Relaxed structures from a DFT study of Zr at the coincidence interface of Cu(111) with N-terminated TiN(111)

They can include metastable forms and reference structures, such as a clean host or a free molecule. Learned potentials proposed many of the starting structures, and made any amorphous part.

A periodic cell (Cu83N36Ti27Zr), relaxed in r2SCAN with the first 30 atoms held:
147
Lattice="7.5849 4.3791 0 -7.5849 4.3791 0 0 0 22.9093" pbc="T T T"
Ti -0.851 1.461 18.439
Ti -3.37 2.925 18.439
Ti 1.687 2.925 18.439
Ti -5.907 4.39 18.439
Ti -0.851 4.391 18.439
Ti 4.206 4.391 18.439
Ti -3.379 5.839 18.439
Ti 1.677 5.84 18.439
Ti -0.841 7.304 18.439
N -5.062 2.926 19.383
N -0.005 2.925 19.383
N 5.052 2.926 19.383
N -0.005 0.006 19.515
N -2.533 1.466 19.525
N 2.523 1.466 19.525
N -2.533 4.385 19.515
N 2.523 4.385 19.515
N -0.005 5.845 19.525
Cu -1.255 0.756 21.129
Cu -2.557 2.927 21.129
Cu 2.499 2.927 21.129
Cu -6.315 5.093 21.129
Cu -3.784 5.135 21.129
Cu -1.259 5.093 21.129
Cu 1.273 5.135 21.129
Cu 3.798 5.093 21.129
Cu -0.029 7.306 21.129
Cu -5.062 2.926 21.278
Cu -0.005 2.925 21.278
Cu 5.052 2.926 21.278
Cu -1.374 2.191 0.297
Cu 1.173 2.18 0.312
Cu 3.682 2.195 0.294
Cu -5.148 4.394 0.305
Cu -2.625 4.382 0.26
Cu -0.091 4.394 0.304
Cu 2.432 4.38 0.258
Cu 4.965 4.395 0.306
Cu 7.487 4.381 0.259
Cu -1.353 6.558 0.312
Cu 1.157 6.573 0.298
Cu 3.702 6.561 0.314
Cu -0.189 1.454 2.345
Cu 6.137 3.65 2.348
Cu -3.977 3.652 2.348
Cu -1.455 3.652 2.338
Cu 1.079 3.651 2.344
Cu 3.601 3.655 2.341
Cu -2.722 5.838 2.339
Cu 2.341 5.832 2.345
Cu 1.073 8.032 2.343
Cu 2.342 1.461 2.357
Cu -0.185 5.838 2.359
Cu 4.869 5.839 2.362
Cu 0.991 0.727 4.401
Cu -2.806 2.919 4.398
Cu -0.276 2.917 4.391
Cu 2.252 2.919 4.391
Cu 4.777 2.923 4.396
Cu -4.071 5.109 4.399
Cu -1.548 5.112 4.386
Cu 0.992 5.102 4.399
Cu 3.52 5.106 4.411
Cu 6.048 5.105 4.401
Cu -0.275 7.295 4.398
Cu 2.255 7.291 4.393
Cu -1.63 2.186 6.441
Cu 0.905 2.189 6.446
Cu 3.418 2.191 6.444
Cu -5.412 4.361 6.449
Cu -2.902 4.38 6.439
Cu -0.375 4.384 6.427
Cu 2.169 4.367 6.448
Cu 7.233 4.372 6.444
Cu 0.898 6.55 6.441
Cu -1.64 6.576 6.444
Cu 4.706 4.381 6.472
Cu 3.432 6.561 6.464
Cu 2.058 1.432 8.511
Cu -0.443 1.46 8.476
Cu -4.217 3.623 8.537
Cu 3.35 3.637 8.519
Cu -1.74 3.654 8.468
Cu 0.795 3.664 8.489
Cu 5.921 3.661 8.537
Cu -3.014 5.841 8.486
Cu 2.072 5.804 8.494
Cu -0.506 5.854 8.495
Cu 4.611 5.852 8.543
Cu 0.831 7.971 8.483
Cu -0.645 2.909 10.441
Cu 0.619 0.565 10.469
Cu 4.632 2.904 10.48
Cu -4.335 5.052 10.531
Cu -1.862 5.066 10.515
Cu 3.276 5.132 10.528
Cu 0.63 5.219 10.476
Cu 2.046 7.274 10.497
Cu 5.752 5.112 10.553
Cu -3.067 2.9 10.808
Cu -0.538 7.262 10.776
Zr 1.89 2.906 10.968
N -2.48 1.458 12.294
N -5.001 2.921 12.349
N 0.121 2.915 12.277
N -7.535 4.39 12.3
N -2.478 4.379 12.289
N 2.597 4.368 12.3
N -4.986 5.846 12.31
N 0.055 5.83 12.297
N -2.5 7.299 12.361
Ti -1.608 2.921 13.33
Ti 5.946 4.385 13.322
Ti -1.639 5.835 13.311
Ti 0.897 7.303 13.305
Ti 0.883 1.427 13.419
Ti -4.164 4.384 13.379
Ti 0.88 4.412 13.412
Ti 3.417 5.835 13.376
Ti 3.464 2.921 13.484
N -0.809 1.464 14.661
N -3.319 2.921 14.654
N 1.72 2.922 14.678
N -5.859 4.372 14.672
N -0.809 4.381 14.658
N 4.258 4.395 14.682
N -3.325 5.827 14.682
N 1.724 5.848 14.67
N -0.804 7.3 14.663
Ti -2.493 1.455 15.881
Ti 2.549 1.471 15.916
Ti -5.038 2.923 15.887
Ti 0.043 2.922 15.901
Ti -7.554 4.383 15.888
Ti -2.491 4.389 15.881
Ti 2.549 4.374 15.915
Ti 0.03 5.842 15.885
Ti -2.5 7.302 15.9
N 0.856 1.46 17.126
N -1.672 2.924 17.114
N 3.388 2.924 17.129
N -4.193 4.38 17.117
N 0.855 4.388 17.125
N 5.919 4.386 17.122
N -1.666 5.842 17.122
N 3.391 5.847 17.117
N 0.858 7.302 17.119

A periodic cell (Cu83N36Ti27Zr), relaxed in r2SCAN with the first 30 atoms held:
147
Lattice="7.5849 4.3791 0 -7.5849 4.3791 0 0 0 22.9093" pbc="T T T"
Ti -0.851 1.461 18.439
Ti -3.37 2.925 18.439
Ti 1.687 2.925 18.439
Ti -5.907 4.39 18.439
Ti -0.851 4.391 18.439
Ti 4.206 4.391 18.439
Ti -3.379 5.839 18.439
Ti 1.677 5.84 18.439
Ti -0.841 7.304 18.439
N -5.062 2.926 19.383
N -0.005 2.925 19.383
N 5.052 2.926 19.383
N -0.005 0.006 19.515
N -2.533 1.466 19.525
N 2.523 1.466 19.525
N -2.533 4.385 19.515
N 2.523 4.385 19.515
N -0.005 5.845 19.525
Cu -1.255 0.756 21.129
Cu -2.557 2.927 21.129
Cu 2.499 2.927 21.129
Cu -6.315 5.093 21.129
Cu -3.784 5.135 21.129
Cu -1.259 5.093 21.129
Cu 1.273 5.135 21.129
Cu 3.798 5.093 21.129
Cu -0.029 7.306 21.129
Cu -5.062 2.926 21.278
Cu -0.005 2.925 21.278
Cu 5.052 2.926 21.278
Cu -0.002 0.007 0.257
Cu -1.283 2.195 0.306
Cu 1.263 2.185 0.304
Cu 3.776 2.196 0.304
Cu -5.055 4.393 0.304
Cu -2.537 4.387 0.258
Cu 0.001 4.396 0.306
Cu 2.523 4.38 0.258
Cu 5.058 4.397 0.307
Cu -1.263 6.563 0.307
Cu 1.245 6.574 0.306
Cu 3.793 6.563 0.307
Cu -0.009 1.465 2.347
Cu 2.523 1.466 2.346
Cu -6.327 3.655 2.347
Cu -3.795 3.653 2.346
Cu -1.284 3.666 2.337
Cu 1.26 3.657 2.346
Cu 3.789 3.659 2.347
Cu 6.333 3.664 2.337
Cu -2.533 5.844 2.348
Cu 2.522 5.827 2.337
Cu -2.534 1.466 2.37
Cu -0.006 5.845 2.37
Cu -1.257 0.744 4.417
Cu 1.26 0.738 4.385
Cu -2.541 2.932 4.417
Cu -0.034 2.947 4.373
Cu 2.527 2.928 4.384
Cu 5.086 2.946 4.373
Cu -3.795 5.116 4.385
Cu -1.277 5.123 4.418
Cu 1.261 5.106 4.417
Cu 3.79 5.105 4.418
Cu 0.008 7.312 4.417
Cu 2.527 7.269 4.373
Cu 1.206 2.229 6.385
Cu 3.845 2.23 6.387
Cu -5.059 4.324 6.385
Cu 0.02 0.022 6.48
Cu -1.291 2.212 6.473
Cu -2.556 4.401 6.48
Cu -0.026 4.4 6.472
Cu 2.525 4.359 6.48
Cu 5.078 4.4 6.473
Cu -1.245 6.59 6.471
Cu 1.261 6.55 6.472
Cu 3.788 6.55 6.474
Cu -0.098 1.452 8.548
Zr 2.523 1.467 8.533
Cu -3.736 3.585 8.549
Cu -1.267 3.663 8.546
Cu 1.231 3.736 8.543
Cu 3.822 3.744 8.55
Cu 6.321 3.653 8.547
Cu -2.449 5.833 8.545
Cu 2.518 5.844 8.546
Cu 1.206 7.97 8.543
Cu -2.533 1.467 8.58
Cu -0.005 5.846 8.578
Cu 0.032 2.907 10.497
Cu 5.018 2.904 10.5
Cu -5.064 2.967 10.498
Cu -2.479 2.91 10.649
Cu -1.257 5.12 10.65
Cu 1.246 5.125 10.648
Cu 6.273 5.077 10.649
Cu 3.772 5.17 10.65
Cu -0.007 7.288 10.649
Cu 1.208 0.728 10.731
Cu 2.54 2.97 10.734
Cu -3.771 5.077 10.734
N -0.012 0.006 12.279
N -2.53 1.466 12.276
N 2.526 1.465 12.281
N -2.526 4.378 12.278
N 2.53 4.393 12.278
N -0.002 5.845 12.27
N -5.056 2.927 12.4
N -0.003 2.922 12.4
N 5.052 2.927 12.4
Ti -1.693 2.926 13.345
Ti 0.841 4.388 13.338
Ti 5.9 4.392 13.347
Ti -1.688 5.845 13.339
Ti 3.371 5.842 13.346
Ti 0.84 7.306 13.338
Ti 0.841 1.464 13.372
Ti 3.366 2.928 13.373
Ti -4.214 4.389 13.374
N -0.849 1.465 14.671
N -3.372 2.924 14.671
N 1.682 2.927 14.671
N -5.903 4.384 14.671
N -0.847 4.388 14.668
N 4.211 4.389 14.671
N -3.372 5.845 14.671
N 1.68 5.843 14.667
N -0.843 7.304 14.668
Ti -0.001 0.006 15.895
Ti -2.532 1.465 15.893
Ti 2.525 1.466 15.9
Ti -5.062 2.928 15.896
Ti 0 2.925 15.896
Ti 5.051 2.922 15.895
Ti -2.533 4.388 15.895
Ti 2.523 4.384 15.895
Ti -0.004 5.844 15.895
N 0.839 1.464 17.123
N -1.692 2.925 17.119
N 3.365 2.926 17.122
N -4.216 4.386 17.123
N 0.839 4.388 17.121
N 5.895 4.388 17.12
N -1.687 5.844 17.122
N 3.369 5.844 17.12
N 0.836 7.303 17.121

A periodic cell (Cu83N36Ti27Zr), relaxed in r2SCAN with the first 30 atoms held:
147
Lattice="7.5849 4.3791 0 -7.5849 4.3791 0 0 0 22.9093" pbc="T T T"
Ti -0.851 1.461 18.439
Ti -3.37 2.925 18.439
Ti 1.687 2.925 18.439
Ti -5.907 4.39 18.439
Ti -0.851 4.391 18.439
Ti 4.206 4.391 18.439
Ti -3.379 5.839 18.439
Ti 1.677 5.84 18.439
Ti -0.841 7.304 18.439
N -5.062 2.926 19.383
N -0.005 2.925 19.383
N 5.052 2.926 19.383
N -0.005 0.006 19.515
N -2.533 1.466 19.525
N 2.523 1.466 19.525
N -2.533 4.385 19.515
N 2.523 4.385 19.515
N -0.005 5.845 19.525
Cu -1.255 0.756 21.129
Cu -2.557 2.927 21.129
Cu 2.499 2.927 21.129
Cu -6.315 5.093 21.129
Cu -3.784 5.135 21.129
Cu -1.259 5.093 21.129
Cu 1.273 5.135 21.129
Cu 3.798 5.093 21.129
Cu -0.029 7.306 21.129
Cu -5.062 2.926 21.278
Cu -0.005 2.925 21.278
Cu 5.052 2.926 21.278
Cu -1.394 2.04 0.289
Cu 1.152 2.026 0.306
Cu -5.169 4.241 0.329
Cu -2.648 4.229 0.259
Cu -0.113 4.239 0.322
Cu 2.409 4.229 0.262
Cu 4.941 4.242 0.326
Cu -3.921 6.421 0.29
Cu -1.375 6.405 0.306
Cu 1.135 6.42 0.289
Cu 3.68 6.407 0.307
Cu -0.12 8.609 0.258
Cu -0.234 1.149 2.336
Cu -1.499 3.345 2.342
Cu 3.558 3.348 2.348
Cu -2.761 5.527 2.338
Cu 2.295 5.53 2.339
Cu 1.028 7.728 2.343
Cu -4.019 3.344 2.361
Cu 1.038 3.341 2.354
Cu -5.287 5.541 2.371
Cu -0.229 5.533 2.36
Cu 4.824 5.54 2.369
Cu -1.493 7.723 2.353
Cu -2.867 2.47 4.418
Cu -0.338 2.462 4.392
Cu 2.191 2.474 4.42
Cu -1.601 4.648 4.399
Cu 0.93 4.647 4.403
Cu -6.66 4.66 4.402
Cu -4.13 4.659 4.407
Cu 3.453 4.658 4.406
Cu 5.982 4.658 4.4
Cu -2.865 6.841 4.393
Cu -0.336 6.838 4.39
Cu 2.189 6.845 4.393
Cu -5.504 3.778 6.448
Cu 4.618 3.775 6.446
Cu -1.709 5.948 6.442
Cu 0.817 5.948 6.439
Cu -0.442 8.143 6.416
Cu -1.712 1.591 6.457
Cu 0.815 1.595 6.463
Cu -2.982 3.787 6.466
Cu -0.442 3.761 6.457
Cu 2.087 3.785 6.481
Cu -4.244 5.975 6.461
Cu 3.342 5.973 6.462
Cu -0.57 0.679 8.471
Cu -4.363 2.915 8.521
Cu -1.831 2.895 8.527
Cu 3.262 2.916 8.523
Cu -0.567 5.038 8.513
Cu -5.636 5.079 8.506
Cu -3.129 5.115 8.53
Cu 1.952 5.108 8.546
Cu 4.506 5.086 8.502
Cu -1.79 7.233 8.472
Cu 0.709 7.237 8.461
Cu 0.715 2.886 8.569
Cu -6.982 4.105 10.441
Cu -3.317 2 10.513
Cu 1.986 1.993 10.518
Cu 5.513 4.024 10.491
Cu 3.033 4.235 10.528
Cu -2.021 4.268 10.506
Cu -0.63 6.344 10.523
Cu -4.486 4.2 10.614
Cu 0.575 4.207 10.636
Cu -3.194 6.384 10.668
Cu 1.85 6.429 10.659
Zr -0.749 1.84 10.971
N 0.022 0.197 12.276
N 2.556 1.546 12.338
N -2.446 1.607 12.281
N -5.01 3.04 12.28
N 5.103 3.05 12.281
N 0.046 5.93 12.318
N 0.054 3.079 12.354
N -2.493 4.464 12.372
N 2.546 4.486 12.367
Ti 3.404 3.026 13.297
Ti -1.645 5.948 13.293
Ti 3.42 5.949 13.34
Ti 0.869 7.429 13.306
Ti -4.178 4.485 13.364
Ti 0.883 4.498 13.433
Ti 5.924 4.472 13.386
Ti 0.917 1.575 13.459
Ti -1.672 3.067 13.501
N -0.818 1.537 14.684
N -3.358 2.995 14.683
N 1.727 3.011 14.692
N -5.88 4.452 14.67
N -0.816 4.484 14.697
N 4.236 4.463 14.661
N -3.345 5.922 14.669
N 1.716 5.944 14.661
N -0.814 7.382 14.651
Ti 0.01 0.076 15.9
Ti -2.499 1.523 15.91
Ti 2.544 1.53 15.901
Ti -5.034 2.992 15.88
Ti 0.014 2.975 15.927
Ti 5.074 2.984 15.881
Ti -2.506 4.446 15.906
Ti 2.558 4.436 15.89
Ti 0.004 5.914 15.886
N 0.856 1.501 17.129
N -1.679 2.964 17.133
N 3.383 2.966 17.122
N -4.207 4.424 17.126
N 0.855 4.431 17.121
N 5.906 4.418 17.122
N -1.675 5.888 17.123
N 3.378 5.884 17.117
N 0.853 7.343 17.115

A slab (Cu84N36Ti27Zr), relaxed in r2SCAN with the first 30 atoms held:
148
Lattice="7.5849 4.3791 0 -7.5849 4.3791 0 0 0 34.14" pbc="T T F"
Ti -0.851 1.46 12.562
Ti -3.37 2.925 12.562
Ti 1.687 2.925 12.562
Ti -5.908 4.39 12.562
Ti -0.851 4.39 12.562
Ti 4.206 4.39 12.562
Ti -3.38 5.839 12.562
Ti 1.677 5.839 12.562
Ti -0.842 7.304 12.562
N -5.062 2.925 13.506
N -0.005 2.925 13.506
N 5.052 2.925 13.506
N -0.005 0.006 13.638
N -2.534 1.465 13.649
N 2.523 1.465 13.649
N -2.534 4.385 13.638
N 2.523 4.385 13.638
N -0.005 5.844 13.649
Cu -1.256 0.756 15.253
Cu -2.558 2.927 15.253
Cu 2.499 2.927 15.253
Cu -6.316 5.093 15.253
Cu -3.784 5.134 15.253
Cu -1.259 5.093 15.253
Cu 1.273 5.135 15.253
Cu 3.798 5.093 15.253
Cu -0.029 7.306 15.253
Cu -5.062 2.925 15.401
Cu -0.005 2.925 15.401
Cu 5.052 2.925 15.401
Zr 1.682 2.925 5.247
N 2.478 1.543 6.392
N 0.086 2.924 6.393
N 2.479 4.306 6.392
N 0.014 0.036 6.517
N -2.539 1.475 6.465
N -5.049 2.925 6.467
N 5.015 2.924 6.518
N -2.539 4.374 6.465
N 0.014 5.813 6.517
Ti -1.708 2.925 7.328
Ti -4.209 4.368 7.33
Ti 5.893 4.387 7.325
Ti -1.692 5.841 7.325
Ti 3.376 5.86 7.33
Ti 0.842 7.304 7.326
Ti 0.795 1.391 7.559
Ti 3.452 2.924 7.56
Ti 0.795 4.458 7.559
N -3.374 2.925 8.747
N -0.858 1.477 8.785
N 1.682 2.925 8.84
N -5.888 4.383 8.787
N -0.858 4.372 8.786
N 4.203 4.401 8.786
N -3.382 5.828 8.786
N 1.697 5.845 8.786
N -0.847 7.304 8.815
Ti 2.518 1.474 10.045
Ti 0.007 2.924 10.043
Ti 5.064 2.924 10.017
Ti -2.521 4.403 9.976
Ti 2.518 4.375 10.044
Ti 7.574 4.372 10.017
Ti 5.064 5.824 9.976
Ti -0.01 5.855 10.018
Ti 2.502 7.303 9.979
N 0.835 1.46 11.247
N -1.698 2.924 11.227
N 3.372 2.924 11.246
N -4.214 4.377 11.227
N 0.835 4.389 11.246
N 5.892 4.389 11.246
N -1.693 5.838 11.246
N 3.372 5.851 11.227
N 0.844 7.303 11.246
Cu -0.005 0.005 17.307
Cu -2.533 4.383 17.307
Cu 2.523 4.383 17.306
Cu -1.282 2.194 17.353
Cu 1.265 2.184 17.353
Cu 3.775 2.195 17.353
Cu -5.055 4.395 17.353
Cu 0.002 4.394 17.353
Cu 5.058 4.394 17.353
Cu -1.263 6.563 17.353
Cu 1.247 6.574 17.353
Cu 3.793 6.563 17.353
Cu -2.534 1.463 19.422
Cu -0.007 1.458 19.407
Cu 2.523 1.463 19.422
Cu -6.329 3.656 19.407
Cu -3.793 3.654 19.407
Cu -1.272 3.655 19.407
Cu 1.264 3.654 19.408
Cu 3.784 3.656 19.407
Cu 6.32 3.654 19.407
Cu -2.535 5.837 19.407
Cu -0.006 5.843 19.422
Cu 2.522 5.837 19.408
Cu -1.267 0.733 21.479
Cu 1.259 0.732 21.479
Cu -5.06 2.923 21.47
Cu -2.532 2.923 21.479
Cu -0.003 2.923 21.47
Cu 2.525 2.923 21.479
Cu 5.053 2.923 21.47
Cu -3.795 5.112 21.479
Cu -1.269 5.112 21.479
Cu 1.261 5.112 21.479
Cu 3.788 5.112 21.479
Cu -0.004 7.303 21.479
Cu -0.004 0.002 23.543
Cu -3.797 2.192 23.541
Cu -1.267 2.192 23.541
Cu 1.26 2.192 23.541
Cu 3.789 2.192 23.541
Cu -5.061 4.381 23.541
Cu -2.533 4.381 23.543
Cu -0.004 4.381 23.541
Cu 2.524 4.381 23.543
Cu 5.053 4.381 23.541
Cu -1.269 6.571 23.541
Cu 1.261 6.572 23.541
Cu -2.529 1.463 25.6
Cu -0.001 1.463 25.601
Cu 2.527 1.463 25.6
Cu -6.322 3.652 25.602
Cu -3.794 3.653 25.602
Cu -1.265 3.653 25.602
Cu 1.263 3.653 25.602
Cu 3.791 3.652 25.602
Cu 6.319 3.652 25.602
Cu -2.53 5.842 25.602
Cu -0.001 5.842 25.601
Cu 2.527 5.842 25.601
Cu -1.267 0.732 27.642
Cu 1.261 0.732 27.642
Cu -5.059 2.921 27.642
Cu -2.531 2.921 27.642
Cu -0.003 2.921 27.642
Cu 2.525 2.921 27.642
Cu 5.054 2.921 27.643
Cu -3.795 5.111 27.642
Cu -1.267 5.111 27.642
Cu 1.261 5.111 27.642
Cu 3.79 5.111 27.642
Cu -0.003 7.301 27.642

A slab (Cu84N36Ti27Zr), relaxed in r2SCAN with the first 30 atoms held:
148
Lattice="7.5849 4.3791 0 -7.5849 4.3791 0 0 0 34.14" pbc="T T F"
Ti -0.851 1.46 12.562
Ti -3.37 2.925 12.562
Ti 1.687 2.925 12.562
Ti -5.908 4.39 12.562
Ti -0.851 4.39 12.562
Ti 4.206 4.39 12.562
Ti -3.38 5.839 12.562
Ti 1.677 5.839 12.562
Ti -0.842 7.304 12.562
N -5.062 2.925 13.506
N -0.005 2.925 13.506
N 5.052 2.925 13.506
N -0.005 0.006 13.638
N -2.534 1.465 13.649
N 2.523 1.465 13.649
N -2.534 4.385 13.638
N 2.523 4.385 13.638
N -0.005 5.844 13.649
Cu -1.256 0.756 15.253
Cu -2.558 2.927 15.253
Cu 2.499 2.927 15.253
Cu -6.316 5.093 15.253
Cu -3.784 5.134 15.253
Cu -1.259 5.093 15.253
Cu 1.273 5.135 15.253
Cu 3.798 5.093 15.253
Cu -0.029 7.306 15.253
Cu -5.062 2.925 15.401
Cu -0.005 2.925 15.401
Cu 5.052 2.925 15.401
Zr -1.691 2.924 5.225
N -2.492 1.535 6.395
N -0.087 2.925 6.396
N -2.492 4.313 6.395
N -0.009 0.012 6.47
N 2.518 1.455 6.484
N -5.053 2.925 6.471
N 5.064 2.925 6.485
N 2.518 4.394 6.485
N -0.009 5.837 6.47
Ti 0.846 1.44 7.343
Ti 3.366 2.925 7.338
Ti -4.243 4.379 7.345
Ti 0.846 4.408 7.344
Ti 5.912 4.365 7.345
Ti 3.341 5.849 7.346
Ti -1.673 5.863 7.345
Ti 0.838 7.304 7.33
Ti -1.69 2.925 7.826
N -0.833 1.439 8.812
N -3.404 2.925 8.812
N 1.672 2.925 8.791
N -5.905 4.386 8.774
N -0.833 4.41 8.812
N 4.213 4.394 8.79
N -3.372 5.834 8.79
N 1.68 5.843 8.773
N -0.846 7.304 8.773
Ti -0.018 0.027 9.987
Ti 2.53 1.473 9.995
Ti -5.035 2.924 9.989
Ti 0.01 2.924 10.049
Ti 5.041 2.924 9.996
Ti 2.529 4.375 9.995
Ti -0.017 5.822 9.986
Ti -2.54 4.396 10.05
Ti 5.044 5.832 10.051
N 0.848 1.456 11.243
N 3.367 2.924 11.231
N -4.233 4.388 11.243
N 0.847 4.393 11.243
N 5.9 4.371 11.243
N 3.353 5.84 11.243
N -1.685 5.856 11.243
N 0.837 7.303 11.225
N -1.69 2.924 11.253
Cu -0.005 0.005 17.308
Cu -2.534 4.384 17.307
Cu 2.523 4.384 17.307
Cu -1.281 2.195 17.353
Cu 1.265 2.184 17.353
Cu 3.775 2.195 17.353
Cu -5.055 4.395 17.353
Cu 0.001 4.395 17.353
Cu 5.058 4.395 17.353
Cu -1.264 6.563 17.354
Cu 1.246 6.574 17.352
Cu 3.793 6.563 17.354
Cu -2.534 1.464 19.423
Cu -0.007 1.459 19.408
Cu 2.522 1.464 19.423
Cu -6.33 3.656 19.408
Cu -3.793 3.655 19.408
Cu -1.273 3.657 19.408
Cu 1.263 3.655 19.408
Cu 3.783 3.657 19.408
Cu 6.32 3.655 19.408
Cu -2.535 5.838 19.408
Cu -0.006 5.844 19.422
Cu 2.521 5.838 19.408
Cu -1.268 0.734 21.479
Cu 1.259 0.734 21.48
Cu -5.061 2.924 21.47
Cu -2.533 2.925 21.479
Cu -0.004 2.924 21.471
Cu 2.524 2.925 21.479
Cu 5.052 2.924 21.471
Cu -3.796 5.113 21.48
Cu -1.269 5.113 21.479
Cu 1.26 5.113 21.479
Cu 3.787 5.113 21.48
Cu -0.004 7.304 21.479
Cu -0.005 0.003 23.544
Cu -3.798 2.194 23.542
Cu -1.268 2.193 23.542
Cu 1.258 2.194 23.542
Cu 3.788 2.194 23.542
Cu -5.061 4.382 23.542
Cu -2.533 4.383 23.543
Cu -0.005 4.382 23.542
Cu 2.523 4.382 23.544
Cu 5.052 4.382 23.542
Cu -1.27 6.573 23.542
Cu 1.26 6.573 23.542
Cu -2.531 1.465 25.601
Cu -0.003 1.464 25.602
Cu 2.526 1.465 25.601
Cu -6.323 3.654 25.602
Cu -3.795 3.654 25.602
Cu -1.266 3.654 25.602
Cu 1.262 3.654 25.602
Cu 3.79 3.654 25.602
Cu 6.318 3.654 25.602
Cu -2.531 5.843 25.602
Cu -0.002 5.844 25.601
Cu 2.526 5.843 25.602
Cu -1.269 0.733 27.643
Cu 1.26 0.733 27.643
Cu -5.06 2.923 27.643
Cu -2.532 2.923 27.643
Cu -0.004 2.923 27.643
Cu 2.525 2.923 27.643
Cu 5.053 2.923 27.643
Cu -3.797 5.113 27.643
Cu -1.268 5.113 27.643
Cu 1.26 5.113 27.643
Cu 3.788 5.112 27.643
Cu -0.004 7.302 27.643

A slab (Cu83N36Ti27Zr), relaxed in r2SCAN with the first 30 atoms held:
147
Lattice="7.5849 4.3791 0 -7.5849 4.3791 0 0 0 34.14" pbc="T T F"
Ti -0.851 1.46 12.562
Ti -3.37 2.925 12.562
Ti 1.687 2.925 12.562
Ti -5.908 4.39 12.562
Ti -0.851 4.39 12.562
Ti 4.206 4.39 12.562
Ti -3.38 5.839 12.562
Ti 1.677 5.839 12.562
Ti -0.842 7.304 12.562
N -5.062 2.925 13.506
N -0.005 2.925 13.506
N 5.052 2.925 13.506
N -0.005 0.006 13.638
N -2.534 1.465 13.649
N 2.523 1.465 13.649
N -2.534 4.385 13.638
N 2.523 4.385 13.638
N -0.005 5.844 13.649
Cu -1.256 0.756 15.253
Cu -2.558 2.927 15.253
Cu 2.499 2.927 15.253
Cu -6.316 5.093 15.253
Cu -3.784 5.134 15.253
Cu -1.259 5.093 15.253
Cu 1.273 5.135 15.253
Cu 3.798 5.093 15.253
Cu -0.029 7.306 15.253
Cu -5.062 2.925 15.401
Cu -0.005 2.925 15.401
Cu 5.052 2.925 15.401
N -0.005 0.006 6.501
N -2.534 1.465 6.501
N 2.523 1.465 6.501
N -5.062 2.925 6.501
N -0.005 2.925 6.501
N 5.051 2.925 6.501
N -2.534 4.385 6.501
N 2.523 4.385 6.501
N -0.005 5.844 6.501
Ti 0.837 1.466 7.309
Ti -1.691 2.925 7.309
Ti 3.366 2.925 7.308
Ti -4.219 4.385 7.309
Ti 0.838 4.385 7.309
Ti 5.894 4.385 7.309
Ti -1.691 5.845 7.309
Ti 3.366 5.845 7.309
Ti 0.838 7.304 7.308
N -0.848 1.464 8.845
N -3.375 2.925 8.846
N 1.681 2.925 8.846
N -5.905 4.385 8.845
N -0.848 4.385 8.845
N 4.208 4.385 8.845
N -3.376 5.844 8.845
N 1.68 5.844 8.845
N -0.847 7.304 8.845
Ti -0.005 0.005 9.991
Ti -2.533 1.464 9.992
Ti 2.524 1.464 9.992
Ti -5.061 2.924 9.993
Ti -0.005 2.924 9.993
Ti 5.052 2.924 9.993
Ti -2.533 4.384 9.991
Ti 2.524 4.384 9.991
Ti -0.005 5.844 9.991
N 0.838 1.465 11.236
N -1.69 2.924 11.236
N 3.366 2.925 11.236
N -4.219 4.384 11.236
N 0.837 4.384 11.236
N 5.894 4.384 11.236
N -1.69 5.844 11.236
N 3.366 5.844 11.236
N 0.838 7.304 11.236
Cu -0.007 0.005 17.308
Cu -2.532 4.384 17.308
Cu 2.523 4.384 17.307
Cu -1.283 2.193 17.353
Cu 1.265 2.184 17.353
Cu 3.775 2.195 17.352
Cu -5.055 4.396 17.354
Cu 0.003 4.394 17.354
Cu 5.057 4.394 17.354
Cu -1.263 6.561 17.354
Cu 1.248 6.576 17.354
Cu 3.792 6.564 17.354
Cu -0.006 1.459 19.409
Cu 2.522 1.466 19.424
Cu -6.33 3.659 19.407
Cu -3.793 3.657 19.407
Cu -1.271 3.654 19.407
Cu 1.265 3.654 19.41
Cu 3.782 3.655 19.41
Cu 6.318 3.654 19.408
Cu -2.536 5.839 19.408
Cu -0.004 5.843 19.422
Cu 2.522 5.838 19.408
Cu 5.048 5.842 19.423
Cu -1.267 0.734 21.476
Cu 1.261 0.736 21.483
Cu -5.06 2.924 21.465
Cu -2.532 2.925 21.476
Cu -0.001 2.925 21.474
Cu 2.525 2.925 21.488
Cu 5.051 2.924 21.474
Cu -3.796 5.115 21.481
Cu -1.269 5.113 21.474
Cu 1.262 5.112 21.481
Cu 3.786 5.111 21.483
Cu -0.003 7.304 21.476
Cu -0.003 0.006 23.538
Cu -1.265 2.194 23.536
Cu -5.061 4.384 23.547
Cu -2.536 4.385 23.539
Cu -0.003 4.382 23.547
Cu 5.05 4.381 23.546
Cu -1.274 6.575 23.536
Cu 1.261 6.57 23.538
Cu 3.786 6.568 23.537
Cu 1.26 2.194 23.551
Cu 3.785 2.195 23.553
Cu 2.522 4.38 23.555
Cu -2.519 1.468 25.594
Cu 0.002 1.467 25.602
Cu 2.524 1.475 25.642
Cu -3.8 3.641 25.593
Cu 1.27 3.648 25.644
Cu 3.779 3.648 25.645
Cu -1.278 3.663 25.595
Cu 6.327 3.663 25.595
Cu -2.539 5.847 25.601
Cu -0.017 5.847 25.592
Cu 2.525 5.835 25.601
Cu 1.264 8.019 25.595
Cu -5.062 2.929 27.668
Cu -2.534 2.923 27.66
Cu -0.079 2.915 27.654
Cu -6.37 5.052 27.654
Cu -3.754 5.051 27.651
Cu -1.264 5.11 27.668
Cu 6.31 5.11 27.671
Cu 1.227 5.182 27.652
Cu 3.818 5.181 27.655
Cu -2.46 7.294 27.655
Cu -0.006 7.303 27.66
Zr 2.522 2.923 28.086
